Relaxed crystal structures

K2YScSe4 (R-3m), relaxed in r2SCAN+rVV10:
{"group": "R-3m", "cell": {"a": 4.079, "c": 45.177}, "sites": [["K", "6c", 0, 0, 0.2517], ["Sc", "3a", 0, 0, 0], ["Y", "3b", 0, 0, 0.5], ["Se", "6c", 0, 0, 0.3653], ["Se", "6c", 0, 0, 0.131]]}

KLiSc2Se4 (R-3m), relaxed in r2SCAN+rVV10:
{"group": "R-3m", "cell": {"a": 3.908, "c": 41.623}, "sites": [["K", "3b", 0, 0, 0.5], ["Li", "3a", 0, 0, 0], ["Sc", "6c", 0, 0, 0.2578], ["Se", "6c", 0, 0, 0.3723], ["Se", "6c", 0, 0, 0.1117]]}

KScSe2 (P-3m1), relaxed in r2SCAN+rVV10:
{"group": "P-3m1", "cell": {"a": 3.951, "c": 7.684}, "sites": [["K", "1b", 0, 0, 0.5], ["Sc", "1a", 0, 0, 0], ["Se", "2d", "1/3", "2/3", 0.1957]]}

K2MgHfSe4 (P2/c), relaxed in r2SCAN+rVV10:
{"group": "P2/c", "cell": {"a": 7.857, "b": 7.978, "c": 6.843, "beta": 107.06}, "sites": [["K", "2f", 0.5, 0.3766, 0.25], ["K", "2f", 0.5, 0.8733, 0.25], ["Hf", "2e", 0, 0.1356, 0.25], ["Mg", "2e", 0, 0.6205, 0.25], ["Se", "4g", 0.1953, 0.1178, 0.9859], ["Se", "4g", 0.1991, 0.6308, 0.9794]]}

K2MgHfSe4 (P2/m), relaxed in r2SCAN+rVV10:
{"group": "P2/m", "cell": {"a": 7.839, "b": 3.96, "c": 6.9, "beta": 107.07}, "sites": [["K", "1e", 0.5, 0.5, 0], ["K", "1g", 0.5, 0, 0.5], ["Hf", "1a", 0, 0, 0], ["Mg", "1f", 0, 0.5, 0.5], ["Se", "2m", 0.1936, 0, 0.7397], ["Se", "2n", 0.1992, 0.5, 0.2249]]}

KCuThSe3 (Cmcm), relaxed in r2SCAN+rVV10:
{"group": "Cmcm", "cell": {"a": 4.189, "b": 14.244, "c": 10.898}, "sites": [["K", "4c", 0, 0.7459, 0.25], ["Cu", "4c", 0, 0.4685, 0.25], ["Th", "4a", 0, 0, 0], ["Se", "4c", 0, 0.0687, 0.25], ["Se", "8f", 0, 0.3685, 0.0682]]}

KLiY2Se4 (Cmcm), relaxed in r2SCAN+rVV10:
{"group": "Cmcm", "cell": {"a": 4.155, "b": 13.789, "c": 14.432}, "sites": [["K", "4c", 0, 0.1102, 0.25], ["Y", "8f", 0, 0.3658, 0.0623], ["Li", "4c", 0, 0.8358, 0.25], ["Se", "8f", 0, 0.2661, 0.61], ["Se", "4c", 0, 0.4315, 0.25], ["Se", "4a", 0, 0, 0]]}

KLiSc2Se4 (Cmcm), relaxed in r2SCAN+rVV10:
{"group": "Cmcm", "cell": {"a": 3.983, "b": 13.28, "c": 13.905}, "sites": [["K", "4c", 0, 0.1123, 0.25], ["Sc", "8f", 0, 0.3665, 0.0631], ["Li", "4c", 0, 0.832, 0.25], ["Se", "8f", 0, 0.2647, 0.6042], ["Se", "4c", 0, 0.4305, 0.25], ["Se", "4a", 0, 0, 0]]}

K2CaHfSe4 (P2/m), relaxed in r2SCAN+rVV10:
{"group": "P2/m", "cell": {"a": 7.849, "b": 4.056, "c": 7.165, "beta": 106.93}, "sites": [["K", "1e", 0.5, 0.5, 0], ["K", "1g", 0.5, 0, 0.5], ["Hf", "1a", 0, 0, 0], ["Ca", "1f", 0, 0.5, 0.5], ["Se", "2m", 0.2038, 0, 0.7606], ["Se", "2n", 0.1998, 0.5, 0.214]]}

K2CaHfSe4 (P2/c), relaxed in r2SCAN+rVV10:
{"group": "P2/c", "cell": {"a": 7.924, "b": 8.274, "c": 7.025, "beta": 107.94}, "sites": [["K", "2f", 0.5, 0.3774, 0.25], ["K", "2f", 0.5, 0.877, 0.25], ["Hf", "2e", 0, 0.1316, 0.25], ["Ca", "2e", 0, 0.6249, 0.25], ["Se", "4g", 0.196, 0.1092, 0.9959], ["Se", "4g", 0.2086, 0.645, 0.971]]}
